Relaxed structures from a DFT study of an ordered monolayer of the alkyne C6H10 (R-C≡CH → RCC* + ½ H2, R = butyl) on bare Cu(100)

They can include metastable forms, forms that only their symmetry keeps from distorting, and reference structures, such as a clean host or a free molecule. Many lattices were held, and may come from another functional. Learned potentials proposed many of the starting structures, and made any amorphous part.

A slab (12 C, 24 Cu and 18 H atoms), relaxed in rev-vdW-DF2 with the first 12 atoms held:
54
Lattice="2.5175 7.5525 0 -5.035 0 0 0 0 30" pbc="T T F"
Cu -3.776 1.259 1
Cu -1.259 1.259 1
Cu -1.259 3.776 1
Cu 1.259 3.776 1
Cu -1.259 6.294 1
Cu 1.259 6.294 1
Cu -2.518 0 2.78
Cu 0 0 2.78
Cu -2.518 2.518 2.78
Cu 0 2.518 2.78
Cu -2.517 5.035 2.78
Cu 0 5.035 2.78
Cu -3.769 1.26 4.605
Cu -1.265 3.783 4.596
Cu 1.263 3.805 4.615
Cu -1.258 6.273 4.621
Cu 1.258 6.281 4.647
Cu -1.262 1.252 4.693
Cu -0.008 2.516 6.444
Cu -2.492 0.017 6.5
Cu -0.041 0.036 6.468
Cu -2.472 2.482 6.468
Cu -0.006 5.018 6.609
Cu -2.51 5.05 6.552
C 1.116 3.698 7.594
C -1.167 6.241 7.602
C -2.815 3.561 8.246
C -1.532 7.288 8.255
H -1.052 3.995 9.337
H -4.338 1.535 9.352
C -4.339 0.443 9.515
C -2.037 3.517 9.497
H -1.817 2.457 9.735
H -0.346 0.183 9.796
H -2.383 0.442 10.456
H -2.956 5.236 10.451
C -3.399 0.065 10.672
C -2.772 4.169 10.679
H -0.795 6.517 10.727
H -3.769 3.703 10.786
H -4.029 1.714 11.925
H -1.022 4.552 11.892
C -3.895 0.619 12.009
C -1.991 4.027 11.986
H -1.741 2.96 12.142
H -4.901 0.206 12.211
H -1.968 0.741 13.023
H -3.016 5.62 13.071
C -2.966 0.299 13.178
C -2.756 4.556 13.198
H -3.698 4 13.342
H -0.316 6.762 13.292
H -3.36 0.69 14.129
H -2.167 4.462 14.124

A slab (12 C, 24 Cu and 18 H atoms), relaxed in rev-vdW-DF2 with the first 12 atoms held:
54
Lattice="2.5175 7.5525 0 -5.035 0 0 0 0 30" pbc="T T F"
Cu -3.776 1.259 1
Cu -1.259 1.259 1
Cu -1.259 3.776 1
Cu 1.259 3.776 1
Cu -1.259 6.294 1
Cu 1.259 6.294 1
Cu -2.518 0 2.78
Cu 0 0 2.78
Cu -2.518 2.518 2.78
Cu 0 2.518 2.78
Cu -2.517 5.035 2.78
Cu 0 5.035 2.78
Cu -3.77 1.253 4.611
Cu -3.765 3.796 4.614
Cu -1.256 3.793 4.631
Cu -1.253 6.267 4.618
Cu 1.241 6.287 4.603
Cu -1.265 1.257 4.695
Cu 0.009 2.482 6.443
Cu -2.509 0.03 6.487
Cu -0.049 0.014 6.462
Cu -2.448 2.515 6.493
Cu -2.52 5.075 6.521
Cu -0.001 4.983 6.612
C 1.17 3.748 7.595
C -1.447 6.431 7.603
C -0.318 6.403 8.234
C -3.163 3.063 8.413
H 1.46 5.944 9.305
C 0.44 6.321 9.499
H -1.831 1.917 9.599
C -2.719 2.562 9.718
H -4.092 0.889 9.93
H 0.566 7.34 9.912
H -0.425 4.433 10.052
H -2.395 3.431 10.325
C -3.816 1.802 10.49
H 0.309 2.425 10.535
C -0.29 5.427 10.513
H -1.306 5.833 10.677
H 1.421 4.809 11.681
H -2.408 0.884 11.845
C 0.438 5.288 11.849
C -3.353 1.454 11.906
H -2.136 7.276 12.172
H 0.655 6.29 12.261
H -3.108 2.387 12.448
H -0.614 3.482 12.478
C -4.383 0.652 12.7
H -0.274 1.231 12.849
C -0.367 4.483 12.869
H -1.317 4.988 13.108
H -4 0.375 13.695
H 0.185 4.347 13.812

A slab (12 C, 24 Cu and 18 H atoms), relaxed in rev-vdW-DF2 with the first 12 atoms held:
54
Lattice="5.035 0 0 0 7.5525 0 0 0 30" pbc="T T F"
Cu 1.259 1.259 1
Cu 3.776 1.259 1
Cu 1.259 3.776 1
Cu 3.776 3.776 1
Cu 1.259 6.294 1
Cu 3.776 6.294 1
Cu 0 0 2.78
Cu 2.518 0 2.78
Cu 0 2.518 2.78
Cu 2.518 2.518 2.78
Cu 0 5.035 2.78
Cu 2.518 5.035 2.78
Cu 1.262 1.278 4.624
Cu 3.786 1.289 4.596
Cu 1.264 3.747 4.603
Cu 3.763 3.76 4.623
Cu 1.259 6.311 4.637
Cu 3.775 6.272 4.64
Cu 2.526 0.01 6.43
Cu 4.999 5.033 6.439
Cu 0.037 7.499 6.44
Cu 2.521 5.094 6.465
Cu 0.024 2.534 6.552
Cu 2.54 2.497 6.605
C 3.668 1.202 7.622
C 1.087 3.907 7.606
C 4.72 0.922 8.296
C 2.194 3.931 8.258
H 1.608 0.702 9.141
H 4.101 3.884 9.154
C 0.549 0.653 9.456
C 3.041 3.929 9.459
H 0.38 7.153 9.765
H 3.066 6.066 9.853
H 2.836 2.994 10.016
H 0.502 2.633 10.329
C 2.839 5.129 10.398
C 0.319 1.593 10.65
H 1.777 5.191 10.702
H 4.295 1.544 10.96
H 4.789 4.979 11.302
H 2.272 1.271 11.501
C 3.734 4.988 11.632
C 1.217 1.244 11.832
H 1.027 0.201 12.141
H 3.557 3.998 12.093
H 3.705 7.079 12.256
H 1.235 3.227 12.746
C 3.531 6.077 12.68
C 1.028 2.18 13.025
H 2.502 6.061 13.077
H 5.028 2.137 13.403
H 4.219 5.947 13.532
H 1.699 1.914 13.857

A slab (12 C, 28 Cu and 18 H atoms), relaxed in rev-vdW-DF2 with the first 14 atoms held:
58
Lattice="-7.5525 2.5175 0 -2.5175 -5.035 0 0 0 30" pbc="T T F"
Cu -3.776 -3.776 1
Cu -8.811 -1.259 1
Cu -6.294 -1.259 1
Cu -3.776 -1.259 1
Cu -1.259 -1.259 1
Cu -6.294 1.259 1
Cu -3.776 1.259 1
Cu -7.553 -2.517 2.78
Cu -5.035 -2.518 2.78
Cu -2.518 -2.518 2.78
Cu -7.553 0 2.78
Cu -5.035 0 2.78
Cu -2.518 0 2.78
Cu 0 0 2.78
Cu -3.746 -3.79 4.588
Cu -6.308 1.282 4.587
Cu -3.788 1.255 4.596
Cu -8.801 -1.254 4.676
Cu -6.303 -1.285 4.657
Cu -1.272 -1.264 4.655
Cu -3.766 -1.243 4.659
Cu -5.055 -2.514 6.447
Cu -5.009 -0.066 6.445
Cu -7.525 -2.494 6.51
Cu -2.489 -2.459 6.514
Cu -7.552 -0.001 6.485
Cu -2.523 0.033 6.473
Cu -0.023 -0.048 6.622
C -3.968 -3.707 7.582
C -6.356 1.217 7.556
C -2.857 -3.646 8.241
C -5.237 1.161 8.198
H -3.403 0.893 9.24
H -8.582 -1.236 9.323
H -4.752 -1.228 9.42
C -4.488 0.923 9.446
C -2.113 -3.652 9.517
H -2.248 -2.662 10
H -7.453 1.808 9.972
H -7.174 -3.26 10.134
C -4.943 -0.388 10.116
H -6.04 -0.353 10.263
C -2.595 -4.769 10.461
H -1.172 0.354 10.589
H -3.156 -0.717 11.286
H -4.62 -2.793 11.481
C -4.247 -0.644 11.452
H -8.366 -2.242 11.691
C -9.464 -2.211 11.827
C -4.755 -1.915 12.134
H -4.397 0.225 12.122
H -2.129 -3.762 12.32
H -7.161 0.697 12.263
H -5.831 -1.835 12.362
C -7.387 1.671 12.729
H -0.921 -0.811 12.912
H -4.227 -2.111 13.08
H -6.882 1.701 13.707

A slab (12 C, 28 Cu and 18 H atoms), relaxed in rev-vdW-DF2 with the first 14 atoms held:
58
Lattice="-7.5525 2.5175 0 -2.5175 -5.035 0 0 0 30" pbc="T T F"
Cu -3.776 -3.776 1
Cu -8.811 -1.259 1
Cu -6.294 -1.259 1
Cu -3.776 -1.259 1
Cu -1.259 -1.259 1
Cu -6.294 1.259 1
Cu -3.776 1.259 1
Cu -7.553 -2.517 2.78
Cu -5.035 -2.518 2.78
Cu -2.518 -2.518 2.78
Cu -7.553 0 2.78
Cu -5.035 0 2.78
Cu -2.518 0 2.78
Cu 0 0 2.78
Cu -6.315 -3.757 4.568
Cu -3.771 -3.78 4.625
Cu -8.802 -1.269 4.586
Cu -6.273 -1.248 4.634
Cu -3.773 -1.294 4.658
Cu -1.26 -1.236 4.681
Cu -6.306 1.253 4.671
Cu -5.05 -2.525 6.461
Cu -2.546 -2.466 6.498
Cu -7.522 -0.025 6.481
Cu -5.019 -0.016 6.471
Cu -2.533 0.012 6.458
Cu -0.021 -0.025 6.499
Cu -7.541 -2.518 6.556
C -8.68 -1.224 7.596
C -3.735 1.179 7.639
C -2.222 -3.732 8.264
C -6.447 -3.708 8.872
H -4.128 -3.802 9.141
H -6.99 1.244 9.174
H -1.183 -1.318 9.335
C -3.078 -3.702 9.461
H -2.989 -2.701 9.926
C -7.805 1.348 9.915
C -4.06 1.353 10.315
C -2.754 -4.794 10.499
H -7.569 -0.728 10.521
H -4.855 -0.648 10.547
H -7.526 -3.193 10.608
H -3.089 -0.568 10.552
H -5.769 -3.057 10.748
C -3.997 -0.063 10.926
H -9.327 -2.074 10.964
C -7.67 0.267 10.983
H -0.985 0.319 11.311
H -6.785 0.439 11.618
H -8.549 0.248 11.652
C -3.989 -0.046 12.454
H -3.179 -2.059 12.698
H -4.956 -1.975 12.77
H -4.851 0.539 12.824
H -3.086 0.486 12.806
C -4.028 -1.451 13.054
H -3.982 -1.424 14.153

A slab (12 C, 28 Cu and 18 H atoms), relaxed in rev-vdW-DF2 with the first 14 atoms held:
58
Lattice="-7.5525 2.5175 0 -2.5175 -5.035 0 0 0 30" pbc="T T F"
Cu -3.776 -3.776 1
Cu -8.811 -1.259 1
Cu -6.294 -1.259 1
Cu -3.776 -1.259 1
Cu -1.259 -1.259 1
Cu -6.294 1.259 1
Cu -3.776 1.259 1
Cu -7.553 -2.517 2.78
Cu -5.035 -2.518 2.78
Cu -2.518 -2.518 2.78
Cu -7.553 0 2.78
Cu -5.035 0 2.78
Cu -2.518 0 2.78
Cu 0 0 2.78
Cu -3.805 -3.761 4.598
Cu -8.804 -1.251 4.6
Cu -6.275 -1.275 4.581
Cu -6.288 1.288 4.65
Cu -3.773 -1.267 4.676
Cu -1.272 -1.274 4.666
Cu -3.774 1.245 4.659
Cu -7.553 -2.528 6.443
Cu -7.578 0.048 6.422
Cu -2.532 -2.556 6.491
Cu -10.032 -2.515 6.464
Cu -2.53 -0.053 6.503
Cu -5.035 0.007 6.467
Cu -5.043 -2.465 6.688
C -3.577 -3.87 7.634
C -6.284 -1.28 7.646
C -4.705 -3.902 8.264
C -7.13 -0.701 8.395
H -1.424 -2.565 9.136
H -4.094 1.17 9.175
C -5.551 -3.965 9.471
C -7.919 -0.091 9.463
H -7.597 0.965 9.542
H -3.094 -1.084 9.604
H -5.321 -3.087 10.111
H -8.278 -2.816 10.237
C -2.851 -0.232 10.268
H -9.706 -1.83 10.569
H -1.79 -0.341 10.555
C -7.843 -0.782 10.836
C -8.683 -2.054 10.928
H -6.791 -1 11.095
H -4.789 -0.141 11.208
C -3.735 -0.273 11.513
H -8.213 -0.064 11.59
H -3.791 -2.451 11.677
H -3.492 0.589 12.162
C -3.585 -1.57 12.308
C -8.738 -2.595 12.356
H -6.805 1.51 12.423
H -7.727 -2.811 12.74
H -2.56 -1.678 12.699
H -9.199 -1.858 13.035
H -4.273 -1.603 13.167

A slab (6 C, 16 Cu and 9 H atoms), relaxed in rev-vdW-DF2 with the first 8 atoms held:
31
Lattice="5.035 0 0 0 5.035 0 0 0 30" pbc="T T F"
Cu 1.259 1.259 1
Cu 3.776 1.259 1
Cu 1.259 3.776 1
Cu 3.776 3.776 1
Cu 0 0 2.78
Cu 2.518 0 2.78
Cu 0 2.518 2.78
Cu 2.518 2.518 2.78
Cu 3.778 1.259 4.622
Cu 1.253 3.777 4.595
Cu 3.782 3.776 4.574
Cu 1.261 1.258 4.705
Cu 0.012 0.024 6.476
Cu 0.015 2.496 6.478
Cu 2.515 2.513 6.472
Cu 2.513 5.032 6.473
C 3.619 3.774 7.579
C 4.748 3.767 8.209
H 1.554 1.919 8.963
H 1.451 4.429 9.204
C 0.574 3.789 9.409
C 1.085 2.405 9.84
H 0.232 1.768 10.133
H 0.014 4.261 10.24
H 3.127 0.652 10.485
H 2.922 3.175 10.647
C 2.105 2.506 10.973
C 2.684 1.149 11.365
H 1.905 0.481 11.766
H 1.645 2.988 11.856
H 3.468 1.248 12.132

A slab (6 C, 16 Cu and 9 H atoms), relaxed in rev-vdW-DF2 with the first 8 atoms held:
31
Lattice="2.5175 5.035 0 -5.035 0 0 0 0 30" pbc="T T F"
Cu -3.776 1.259 1
Cu -1.259 1.259 1
Cu -1.259 3.776 1
Cu 1.259 3.776 1
Cu -2.518 0 2.78
Cu 0 0 2.78
Cu -2.518 2.518 2.78
Cu 0 2.518 2.78
Cu -3.777 1.268 4.554
Cu -1.26 1.254 4.653
Cu -1.257 3.737 4.653
Cu 1.26 3.814 4.675
Cu -2.503 2.541 6.49
Cu -0.025 2.528 6.48
Cu -2.494 5.027 6.493
Cu -0.012 5.028 6.487
C -3.743 1.131 7.617
C -3.805 2.249 8.25
H -1.82 3.829 9.13
H 0.667 4.109 9.066
C 1.17 3.18 9.392
C -2.487 3.553 9.966
H 0.537 2.733 10.183
H -0.532 0.544 10.409
H -2.039 2.67 10.459
H -3.068 0.402 10.705
C -2.591 4.724 10.944
C -3.757 0.109 11.513
H 1.752 4.467 11.766
H -0.769 4.318 12.072
H -3.853 0.964 12.202

A slab (6 C, 16 Cu and 9 H atoms), relaxed in rev-vdW-DF2 with the first 8 atoms held:
31
Lattice="5.035 0 0 0 5.035 0 0 0 30" pbc="T T F"
Cu 1.259 1.259 1
Cu 3.776 1.259 1
Cu 1.259 3.776 1
Cu 3.776 3.776 1
Cu 0 0 2.78
Cu 2.518 0 2.78
Cu 0 2.518 2.78
Cu 2.518 2.518 2.78
Cu 3.775 1.265 4.611
Cu 1.252 3.776 4.612
Cu 3.781 3.772 4.576
Cu 1.26 1.258 4.707
Cu 2.511 0.005 6.482
Cu 5.031 0.011 6.457
Cu 0.017 2.501 6.492
Cu 2.506 2.518 6.459
C 3.651 3.902 7.584
C 4.352 3.168 8.37
H 0.485 0.747 9.083
H 1.724 1.989 9.104
C 0.853 1.609 9.671
C 4.802 2.692 9.691
H 3.912 2.325 10.239
H 0.118 3.57 10.266
H 3.266 0.431 10.445
H 2.028 4.221 10.425
C 2.378 0.067 10.984
C 1.294 1.145 11.06
H 0.422 0.759 11.619
H 1.666 2.01 11.642
H 2.697 4.771 11.985
